Relaxed structures: R-3m RbLaS2(10-14) on F-43m InP(110)

2 cells of RbLaS2(10-14) on 3 of InP(110), with [1-210] along [1-10]; the film is strained by −2.8% and −3.1% in the plane and +1.6% along its normal. The learned potential PET-MAD placed the film on the substrate, for up to three pairs of terminations. DFT then relaxed up to 6 Å on each side of the interface, with the rest of the substrate held and the rest of the film rigid, and the same atoms of each slab alone.

The strained slab of R-3m RbLaS2(10-14) alone (12 La, 12 Rb and 24 S atoms), relaxed in r2SCAN+rVV10:
48
Lattice="4.162 0 0 0 17.658 0 0 0 30.24" pbc="T T F"
Rb 2.07 13.491 7.045
S 4.151 2.149 7.066
Rb 2.07 4.661 7.051
S 4.151 10.979 7.068
La 2.07 0.317 7.4
La 2.07 9.146 7.401
S 4.151 7.157 7.467
S 4.151 15.986 7.466
S 2.069 0.171 10.209
S 2.069 9 10.21
Rb 4.15 2.648 10.401
La 4.15 7.014 10.371
Rb 4.15 11.477 10.404
La 4.15 15.843 10.371
S 2.069 5.089 10.604
S 2.069 13.918 10.605
S 4.152 7.011 13.306
S 4.152 15.839 13.306
Rb 2.069 0.65 13.54
La 2.068 5.067 13.539
Rb 2.069 9.479 13.54
La 2.068 13.896 13.539
S 4.148 3.119 13.775
S 4.148 11.948 13.775
S 2.071 5.035 16.471
S 2.071 13.864 16.471
La 4.15 3.091 16.704
Rb 4.151 7.504 16.705
La 4.15 11.92 16.704
Rb 4.151 16.333 16.705
S 2.067 1.143 16.94
S 2.067 9.972 16.94
S 4.151 3.062 19.639
S 4.151 11.891 19.639
Rb 2.071 5.509 19.845
Rb 2.071 14.338 19.845
La 2.068 1.138 19.871
La 2.068 9.967 19.871
S 4.147 7.982 20.024
S 4.147 16.811 20.024
S 2.07 0.991 22.764
La 4.147 7.826 22.832
S 2.07 9.82 22.764
La 4.147 16.655 22.832
Rb 4.153 3.493 23.166
S 2.067 6.01 23.155
Rb 4.153 12.322 23.166
S 2.067 14.839 23.155
